Relaxed surfaces of SnCu2S3 (Cc)

Miller indices refer to the conventional cell with roughly a = 6.6 Å, b = 11.5 Å, c = 6.6 Å, beta = 109.4°. A slab's termination, or an adsorbate's site, needn't be the most stable one. Unless it was free, the lattice is the bulk crystal's, which may come from another functional.

A (001) slab (8 Cu, 12 S and 4 Sn atoms), relaxed in r2SCAN+rVV10 with the first 12 atoms held:
24
Lattice="6.6138 0 0 3.3069 5.7254 0 0 0 24.5023" pbc="T T F"
Cu 7.691 2.844 10.264
Cu 4.324 4.792 10.269
Sn 4.422 1.067 10.375
S 6.512 4.689 10.996
S 6.71 0.971 11.115
S 3.193 2.993 11.113
Cu 6.515 0.933 13.393
Cu 3.268 2.882 13.388
Sn 6.613 4.659 13.498
S 2.089 1.037 14.12
S 5.384 2.732 14.237
S 8.901 4.755 14.239
Sn 8.791 4.752 6.634
Cu 2.077 1.023 7.838
Cu 5.449 2.963 7.818
S 4.305 1.05 7.91
S 7.637 2.941 7.98
S 4.319 4.837 7.985
Cu 5.431 2.851 16.562
Cu 8.763 4.772 16.563
Sn 2.132 0.961 16.692
S 4.46 0.946 17.289
S 7.582 2.972 17.279
S 4.285 4.662 17.285

A (13-1) slab (16 Cu, 24 S and 8 Sn atoms), relaxed in r2SCAN+rVV10 with the first 24 atoms held:
48
Lattice="7.6311 0 0 -1.9345 9.9372 0 0 0 24.579" pbc="T T F"
Cu 1.817 2.781 10.323
Sn 3.859 6.162 10.26
Sn 5.776 2.72 10.444
Cu -0.1 6.069 10.358
Cu 1.83 9.447 10.355
Cu 5.645 9.425 10.386
S 1.859 0.592 10.981
S 1.752 7.252 11.064
S 5.674 0.441 11.194
S 3.669 3.844 11.199
S 0.064 3.959 11.2
S 5.779 7.291 11.173
Sn 1.96 0.651 13.379
Cu 5.615 7.207 13.442
Cu 5.632 0.557 13.477
Cu -0.069 3.936 13.474
Cu 3.746 3.914 13.506
Sn 1.942 7.146 13.563
S 5.657 5.018 14.1
S -0.147 1.74 14.184
S 3.88 1.779 14.292
S 1.841 4.867 14.314
S -0.165 8.27 14.319
S 3.862 8.385 14.319
Sn -0.056 1.685 6.696
Sn -0.058 8.292 6.718
S 3.707 6.13 7.817
Cu 3.609 1.626 7.92
Cu 1.78 5.015 7.862
Cu 5.652 5.018 7.86
Cu 3.771 8.374 7.862
S 1.774 2.823 8.029
S 5.525 2.797 7.991
S -0.104 6.127 8.065
S 1.823 9.382 8.059
S 5.678 9.457 8.096
Cu 3.669 1.611 16.586
Cu 1.858 5.011 16.641
Sn 5.669 5.149 16.553
Cu 3.685 8.356 16.64
Sn 0.027 1.662 16.729
Cu -0.019 8.353 16.753
S 1.845 9.441 17.17
S 5.57 2.783 17.364
S 1.973 2.877 17.392
S 0.046 6.177 17.369
S 3.666 6.186 17.371
S 5.646 9.3 17.383

A (110) slab (16 Cu, 24 S and 8 Sn atoms), relaxed in r2SCAN+rVV10 with the first 18 atoms held:
48
Lattice="8.5421 0 0 -0.035 10.1237 0 0 0 25.2226" pbc="T T F"
Cu 5.268 4.543 10.855
Cu 0.979 9.605 10.855
S 4.511 2.42 11.191
S 0.223 7.482 11.191
Cu 6.128 0.891 11.72
Cu 1.839 5.953 11.72
S 1.066 3.848 12.118
S 5.32 8.91 12.118
Cu 2.733 2.363 12.611
Cu 6.986 7.424 12.611
S 2.002 0.203 12.785
S 6.256 5.265 12.785
Cu 7.854 3.845 13.573
Cu 3.565 8.906 13.573
S 7.004 1.701 13.695
S 2.716 6.763 13.695
Sn 0.325 0.236 14.504
Sn 4.579 5.298 14.504
S 5.178 1.553 7.148
S 1.088 6.727 7.217
Cu 6.139 3.244 7.977
S 1.858 3.145 8.212
S 6.106 8.252 8.218
Cu 6.52 0.362 8.485
Cu 2.241 5.345 8.498
Sn 8.095 6.947 8.928
Sn 3.665 1.665 9.052
S 2.583 9.562 9.19
S 6.966 4.65 9.334
Sn 0.2 3.05 10.033
Sn 4.408 8.127 10.022
S 7.842 0.816 10.189
S 3.56 5.874 10.196
S 7.805 8.094 14.632
S 3.557 3.031 14.654
Sn 5.387 1.593 15.646
Sn 1.047 6.61 15.574
S 0.114 4.386 15.685
S 4.347 9.504 15.664
Cu 1.69 2.843 15.794
Cu 5.937 8.007 15.787
S 0.992 0.941 16.685
S 5.486 6.019 16.69
Cu 6.795 4.153 16.837
Cu 2.417 9.367 16.757
Cu 3.56 6.66 17.336
S 6.025 2.335 17.745
S 1.656 7.499 17.736

A (010) slab (8 Cu, 12 S and 4 Sn atoms), relaxed in r2SCAN+rVV10 with the first 8 atoms held:
24
Lattice="6.6138 0 0 2.2319 6.2476 0 0 0 24.0655" pbc="T T F"
Cu 7.672 3.161 11.066
S 7.867 5.439 11.104
S 3.246 2.434 11.17
Sn 5.579 6.179 11.2
S 6.541 2.317 12.865
Cu 6.616 0.043 12.977
Cu 4.425 3.166 13.015
S 4.35 5.441 13.127
S 3.24 2.29 7.12
S 7.637 5.38 7.241
Cu 3.603 0.194 7.754
Cu 1.395 3.325 7.776
Sn 4.451 3.038 9.031
Cu 8.619 6.184 9.043
S 4.286 5.544 9.117
S 6.729 2.229 9.212
S 3.4 2.291 14.849
Sn 7.716 3.097 14.849
S 7.687 5.569 14.804
Cu 5.465 6.244 14.972
Cu 4.648 3.465 16.263
S 4.447 5.566 16.845
S 6.564 2.444 16.86
Sn 8.657 6.083 17.242
